Relaxed structures from a DFT study of the recoil ejection of Cl from the surface of Si(111), with one H on each top Si atom, then modified (H replaced by Cl: 0.9 per nm²)

They can include metastable forms, forms that only their symmetry keeps from distorting, and reference structures, such as a clean host or a free molecule. Many lattices were held, and may come from another functional. Learned potentials proposed many of the starting structures, and made any amorphous part.

A slab (1 Cl, 17 H and 54 Si atoms), relaxed in r2SCAN with the first 27 atoms held:
72
Lattice="11.531 0 0 -5.7655 9.9861 0 0 0 24.6" pbc="T T F"
H 1.922 1.11 2
H 5.765 1.11 2
H 9.609 1.11 2
H 0 4.438 2
H 3.844 4.438 2
H 7.687 4.438 2
H -1.922 7.767 2
H 1.922 7.767 2
H 5.766 7.767 2
Si 1.922 1.11 3.496
Si 5.765 1.11 3.496
Si 9.609 1.11 3.496
Si 0 4.438 3.496
Si 3.844 4.438 3.496
Si 7.687 4.438 3.496
Si -1.922 7.767 3.496
Si 1.922 7.767 3.496
Si 5.766 7.767 3.496
Si 0 0 4.28
Si 3.844 0 4.28
Si 7.687 0 4.28
Si -1.922 3.329 4.28
Si 1.922 3.329 4.28
Si 5.766 3.329 4.28
Si -3.844 6.657 4.28
Si 0 6.657 4.28
Si 3.844 6.657 4.28
Si -0.001 0.001 6.63
Si 3.841 0.001 6.628
Si 7.688 0.001 6.628
Si -1.921 3.331 6.629
Si 1.919 3.331 6.629
Si 5.765 3.332 6.629
Si -3.845 6.659 6.63
Si -0.001 6.657 6.629
Si 3.843 6.659 6.63
Si -0.001 2.22 7.418
Si 3.843 2.221 7.409
Si 7.687 2.221 7.409
Si -1.923 5.549 7.418
Si 1.922 5.549 7.418
Si 5.765 5.55 7.418
Si -3.845 8.878 7.418
Si -0.001 8.878 7.41
Si 3.844 8.878 7.418
Si -0.001 2.221 9.77
Si 3.833 2.227 9.762
Si 7.696 2.227 9.761
Si 5.764 5.55 9.77
Si -1.923 5.55 9.77
Si 1.921 5.55 9.77
Si -3.845 8.879 9.77
Si -0.001 8.868 9.762
Si 3.842 8.879 9.77
Si 1.92 1.11 10.536
Si 5.765 1.112 10.489
Si 9.609 1.11 10.536
Si -0.001 4.44 10.532
Si 3.844 4.442 10.536
Si 7.686 4.442 10.536
Si -1.925 7.769 10.536
Si 1.923 7.769 10.536
Si 5.765 7.769 10.532
H 1.92 1.115 12.028
H 9.609 1.115 12.028
H -0.001 4.44 12.026
H 3.84 4.439 12.028
H 7.69 4.439 12.028
H -1.92 7.767 12.028
H 1.918 7.767 12.028
H 5.765 7.769 12.026
Cl 5.765 1.112 12.576
